Relaxed point defects in BeSnAl2N4 (I-42m)

Each is one defect in a periodic cell, named by the atoms that it adds and removes. Nearby atoms may have rearranged, and its site needn't be the most stable one. Unless it was free, the lattice is the bulk crystal's, which may come from another functional.

One interstitial H atom (Al6Be3HN12Sn3, net moment 0.9 μB), relaxed in r2SCAN with the lattice free:
25
Lattice="-6.5861 -6.6923 -4.4872 4.4148 8.8636 0.0528 13.2784 13.2784 0.0001" pbc="T T T"
Sn 8.987 13.139 -4.325
Be -2.523 -1.907 -4.108
N -3.21 -3.268 -3.352
N -1.163 -1.221 -3.352
N 1.214 1.174 -3.354
N 7.674 7.633 -3.354
N 3.136 3.145 -3.329
N 5.703 5.712 -3.328
Al 0.02 2.202 -2.254
Al 6.646 8.828 -2.254
Al 8.828 10.98 -2.301
Al 11.147 13.298 -2.301
Al 2.223 4.393 -2.236
Al 4.455 6.625 -2.236
N 10.056 12.07 -1.306
N 0.986 3.428 -1.152
N 3.481 5.366 -1.201
N 5.42 7.862 -1.152
N 7.841 9.835 -1.162
N 12.291 14.285 -1.162
H 9.446 12.68 -0.77
Be 8.806 8.857 -0.009
Sn 6.629 11.055 -0.003
Be 13.269 13.32 -0.009
Sn 11.071 15.497 -0.003
